Relaxed structures: Fm-3m PbS(100) on P4/nmm SrHCl(001)

5 cells of PbS(100) on 5 of SrHCl(001), with [03-1] along [120]; the film is strained by −2.8% and −2.8% in the plane and +1.0% along its normal. The learned potential PET-MAD placed the film on the substrate, for up to three pairs of terminations. DFT then relaxed up to 6 Å on each side of the interface, with the rest of the substrate held and the rest of the film rigid, and the same atoms of each slab alone.

The interface (30 Cl, 30 H, 40 Pb, 40 S and 30 Sr atoms), relaxed in r2SCAN+rVV10:
170
Lattice="4.0846 8.1691 0 -8.1691 4.0846 0 0 0 57.6" pbc="T T F"
Cl -6.124 4.09 7.242
Cl -2.04 4.09 7.242
Cl 2.045 4.09 7.242
Cl -2.04 8.174 7.242
Cl 2.045 8.174 7.242
Sr -4.081 2.046 8.355
Sr 0.003 2.046 8.355
Sr -4.081 6.13 8.355
Sr 0.003 6.13 8.355
Sr -4.081 10.215 8.355
H 0.001 0.001 9.759
H -2.044 2.044 9.758
H -4.084 4.086 9.759
H 0.001 4.086 9.759
H -6.129 6.129 9.758
H -2.044 6.129 9.758
H 2.04 6.129 9.758
H -4.084 8.17 9.759
H 0.001 8.17 9.759
H -2.044 10.213 9.758
Sr -6.128 4.087 11.154
Sr -2.043 4.087 11.154
Sr 2.041 4.087 11.154
Sr -2.043 8.171 11.154
Sr 2.041 8.171 11.154
Cl -4.085 2.042 12.206
Cl 0 2.042 12.206
Cl -4.085 6.127 12.206
Cl 0 6.127 12.206
Cl -4.085 10.211 12.206
Cl -6.127 4.085 14.262
Cl -2.042 4.085 14.262
Cl 2.042 4.085 14.262
Cl -2.042 8.169 14.262
Cl 2.042 8.169 14.262
Sr -4.085 2.042 15.297
Sr 0 2.042 15.297
Sr -4.085 6.127 15.297
Sr 0 6.127 15.297
Sr -4.085 10.211 15.297
H 0 0 16.705
H -2.042 2.042 16.705
H -4.085 4.085 16.705
H 0 4.085 16.705
H -6.127 6.127 16.705
H -2.042 6.127 16.705
H 2.042 6.127 16.705
H -4.085 8.169 16.705
H 0 8.169 16.705
H -2.042 10.211 16.705
Sr -6.127 4.085 18.114
Sr -2.042 4.085 18.114
Sr 2.042 4.085 18.114
Sr -2.042 8.169 18.114
Sr 2.042 8.169 18.114
Cl -4.085 2.042 19.148
Cl 0 2.042 19.148
Cl -4.085 6.127 19.148
Cl 0 6.127 19.148
Cl -4.085 10.211 19.148
Cl -6.127 4.085 21.204
Cl -2.042 4.085 21.204
Cl 2.042 4.085 21.204
Cl -2.042 8.169 21.204
Cl 2.042 8.169 21.204
Sr -4.087 2.045 22.239
Sr 0.003 2.037 22.241
Sr -4.089 6.123 22.239
Sr 0 6.125 22.224
Sr -4.08 10.213 22.24
H -2.043 2.041 23.636
H -4.083 4.087 23.639
H 0 4.09 23.645
H -6.13 6.126 23.638
H -2.035 6.125 23.647
H 2.035 6.125 23.645
H -4.084 8.167 23.636
H 0 8.16 23.647
H -2.036 10.209 23.638
H -4.085 12.247 23.637
Sr -2.044 4.079 25.03
Sr -6.123 8.165 25.029
Sr -2.045 8.169 25.029
Sr 2.044 8.17 25.03
Sr -6.126 4.081 25.076
Cl -0.002 2.007 26.094
Cl -4.08 2.068 26.103
Cl -4.116 6.131 26.101
Cl 0.001 6.119 26.147
Cl -4.055 10.209 26.098
Pb -3.231 3.563 29.334
S -6.084 3.996 29.322
Pb -5.654 6.847 29.337
Pb 3.32 8.507 29.33
Pb -2.428 9.314 29.327
Pb 0.042 6.037 29.426
S -2.805 6.45 29.447
S 0.458 8.886 29.442
S -5.276 9.706 29.449
S -0.37 3.188 29.457
S -2.403 9.313 32.149
S -3.231 3.589 32.16
Pb -6.082 3.995 32.207
Pb -2.813 6.448 32.247
S -5.675 6.846 32.165
S 3.32 8.484 32.155
Pb 0.456 8.896 32.245
Pb -5.266 9.71 32.248
Pb -0.366 3.178 32.25
S 0.046 6.038 32.288
S -0.361 3.179 35.313
Pb -3.221 3.587 35.313
S -6.08 3.996 35.313
Pb 0.047 6.038 35.313
S -2.812 6.446 35.313
Pb -5.671 6.855 35.313
Pb 3.315 8.489 35.313
S 0.455 8.897 35.313
Pb -2.404 9.306 35.313
S -5.263 9.714 35.313
Pb -0.361 3.179 38.314
S -3.221 3.587 38.314
Pb -6.08 3.996 38.314
S 0.047 6.038 38.314
Pb -2.812 6.446 38.314
S -5.671 6.855 38.314
S 3.315 8.489 38.314
Pb 0.455 8.897 38.314
S -2.404 9.306 38.314
Pb -5.263 9.714 38.314
S -0.361 3.179 41.315
Pb -3.221 3.587 41.315
S -6.08 3.996 41.315
Pb 0.047 6.038 41.315
S -2.812 6.446 41.315
Pb -5.671 6.855 41.315
Pb 3.315 8.489 41.315
S 0.455 8.897 41.315
Pb -2.404 9.306 41.315
S -5.263 9.714 41.315
Pb -0.361 3.179 44.316
S -3.221 3.587 44.316
Pb -6.08 3.996 44.316
S 0.047 6.038 44.316
Pb -2.812 6.446 44.316
S -5.671 6.855 44.316
S 3.315 8.489 44.316
Pb 0.455 8.897 44.316
S -2.404 9.306 44.316
Pb -5.263 9.714 44.316
Pb -3.217 3.585 47.407
Pb 0.051 6.036 47.407
Pb -5.667 6.853 47.407
Pb 3.319 8.487 47.407
Pb -2.4 9.303 47.407
S -0.356 3.176 47.497
S -6.075 3.993 47.497
S -2.807 6.443 47.497
S 0.461 8.894 47.497
S -5.258 9.711 47.497
S -3.215 3.584 50.2
S 0.052 6.035 50.2
S -5.666 6.852 50.2
S 3.32 8.486 50.2
S -2.399 9.303 50.2
Pb -0.358 3.171 50.314
Pb -6.077 3.988 50.314
Pb -2.809 6.438 50.314
Pb 0.458 8.889 50.314
Pb -5.26 9.706 50.314

The strained slab of Fm-3m PbS(100) alone (40 Pb and 40 S atoms), relaxed in r2SCAN+rVV10:
80
Lattice="4.0846 8.1691 0 -8.1691 4.0846 0 0 0 34.56" pbc="T T F"
Pb -3.22 3.573 6.781
Pb 0.048 6.024 6.781
Pb -5.67 6.841 6.781
Pb 3.315 8.475 6.781
Pb -2.403 9.291 6.781
S -0.358 3.17 6.871
S -6.077 3.987 6.871
S -2.809 6.438 6.871
S 0.459 8.889 6.871
S -5.26 9.705 6.871
S -3.218 3.581 9.601
S 0.05 6.031 9.601
S -5.669 6.848 9.601
S 3.317 8.482 9.601
S -2.401 9.299 9.601
Pb -0.36 3.173 9.666
Pb -6.079 3.99 9.666
Pb -2.811 6.441 9.666
Pb 0.457 8.892 9.666
Pb -5.262 9.708 9.666
S -0.363 3.175 12.778
Pb -3.223 3.584 12.778
S -6.082 3.992 12.778
Pb 0.045 6.034 12.778
S -2.814 6.443 12.778
Pb -5.673 6.851 12.778
Pb 3.313 8.485 12.778
S 0.454 8.893 12.778
Pb -2.406 9.302 12.778
S -5.265 9.71 12.778
Pb -0.363 3.175 15.779
S -3.223 3.584 15.779
Pb -6.082 3.992 15.779
S 0.045 6.034 15.779
Pb -2.814 6.443 15.779
S -5.673 6.851 15.779
S 3.313 8.485 15.779
Pb 0.454 8.893 15.779
S -2.406 9.302 15.779
Pb -5.265 9.71 15.779
S -0.363 3.175 18.78
Pb -3.223 3.584 18.78
S -6.082 3.992 18.78
Pb 0.045 6.034 18.78
S -2.814 6.443 18.78
Pb -5.673 6.851 18.78
Pb 3.313 8.485 18.78
S 0.454 8.893 18.78
Pb -2.406 9.302 18.78
S -5.265 9.71 18.78
Pb -0.363 3.175 21.781
S -3.223 3.584 21.781
Pb -6.082 3.992 21.781
S 0.045 6.034 21.781
Pb -2.814 6.443 21.781
S -5.673 6.851 21.781
S 3.313 8.485 21.781
Pb 0.454 8.893 21.781
S -2.406 9.302 21.781
Pb -5.265 9.71 21.781
Pb -3.219 3.581 24.872
Pb 0.049 6.032 24.872
Pb -5.669 6.849 24.872
Pb 3.317 8.483 24.872
Pb -2.402 9.3 24.872
S -0.358 3.172 24.962
S -6.077 3.989 24.962
S -2.809 6.44 24.962
S 0.459 8.89 24.962
S -5.26 9.707 24.962
S -3.217 3.581 27.665
S 0.05 6.031 27.665
S -5.668 6.848 27.665
S 3.318 8.482 27.665
S -2.401 9.299 27.665
Pb -0.36 3.167 27.779
Pb -6.079 3.984 27.779
Pb -2.811 6.435 27.779
Pb 0.456 8.885 27.779
Pb -5.262 9.702 27.779
